Relaxed structures: Fm-3m Pt(111) on P63mc BeO(11-20)

6 cells of Pt(111) on 2 of BeO(11-20), with [1-21] along [1-100]; the film is strained by +4.6% and −3.4% in the plane and −0.8% along its normal. The learned potential PET-MAD placed the film on the substrate, for up to three pairs of terminations. DFT then relaxed up to 6 Å on each side of the interface, with the rest of the substrate held and the rest of the film rigid, and the same atoms of each slab alone.

The slab of P63mc BeO(11-20) alone (48 Be and 48 O atoms), relaxed in r2SCAN+rVV10:
96
Lattice="0 4.657 0 -8.7324 0 0 0 0 28" pbc="T T F"
O -5.976 0.756 6.65
O -1.61 0.756 6.65
O -8.159 3.904 6.651
O -3.793 3.904 6.651
Be -4.474 0.61 6.831
Be -0.107 0.61 6.831
Be -6.658 4.052 6.831
Be -2.291 4.052 6.831
O -8.194 1.551 7.946
Be -6.546 1.57 7.914
O -3.828 1.551 7.946
Be -2.18 1.57 7.914
Be -8.73 3.09 7.914
O -6.012 3.108 7.945
Be -4.364 3.09 7.914
O -1.646 3.108 7.945
O -6.017 0.781 9.304
Be -4.371 0.772 9.319
O -1.651 0.781 9.304
Be -0.004 0.772 9.319
O -8.2 3.877 9.304
Be -6.554 3.886 9.32
O -3.833 3.877 9.304
Be -2.188 3.886 9.32
O -8.2 1.552 10.641
Be -6.55 1.552 10.641
O -3.833 1.552 10.641
Be -2.183 1.552 10.641
O -6.017 3.105 10.641
Be -4.366 3.105 10.641
O -1.65 3.105 10.641
Be 0 3.105 10.641
O -6.017 0.776 11.986
Be -4.366 0.776 11.986
O -1.65 0.776 11.986
Be 0 0.776 11.986
O -8.2 3.881 11.986
Be -6.55 3.881 11.986
O -3.833 3.881 11.986
Be -2.183 3.881 11.986
O -8.2 1.552 13.33
Be -6.55 1.552 13.33
O -3.833 1.552 13.33
Be -2.183 1.552 13.33
O -6.017 3.105 13.33
Be -4.366 3.105 13.33
O -1.65 3.105 13.33
Be 0 3.105 13.33
O -6.017 0.776 14.674
Be -4.366 0.776 14.674
O -1.65 0.776 14.674
Be 0 0.776 14.674
O -8.2 3.881 14.674
Be -6.55 3.881 14.674
O -3.833 3.881 14.674
Be -2.183 3.881 14.674
O -8.2 1.552 16.019
Be -6.55 1.552 16.019
O -3.833 1.552 16.019
Be -2.183 1.552 16.019
O -6.017 3.105 16.019
Be -4.366 3.105 16.019
O -1.65 3.105 16.019
Be 0 3.105 16.019
O -6.016 0.775 17.361
Be -4.367 0.776 17.365
O -1.65 0.775 17.361
Be 0 0.776 17.365
O -8.199 3.881 17.361
Be -6.55 3.881 17.365
O -3.833 3.881 17.361
Be -2.184 3.881 17.365
O -8.201 1.547 18.703
O -3.835 1.547 18.703
Be -6.551 1.555 18.689
Be -2.185 1.555 18.689
O -6.018 3.11 18.703
Be -4.368 3.102 18.689
O -1.652 3.11 18.703
Be -0.002 3.102 18.689
Be -8.73 0.761 20.103
O -6.016 0.779 20.067
Be -4.364 0.761 20.103
O -1.649 0.779 20.067
O -8.198 3.877 20.067
Be -6.547 3.896 20.103
O -3.832 3.877 20.067
Be -2.181 3.896 20.103
Be -6.662 1.718 21.186
Be -2.296 1.718 21.186
Be -4.479 2.938 21.186
Be -0.113 2.938 21.186
O -8.164 1.577 21.361
O -3.798 1.577 21.361
O -5.981 3.079 21.361
O -1.615 3.079 21.361
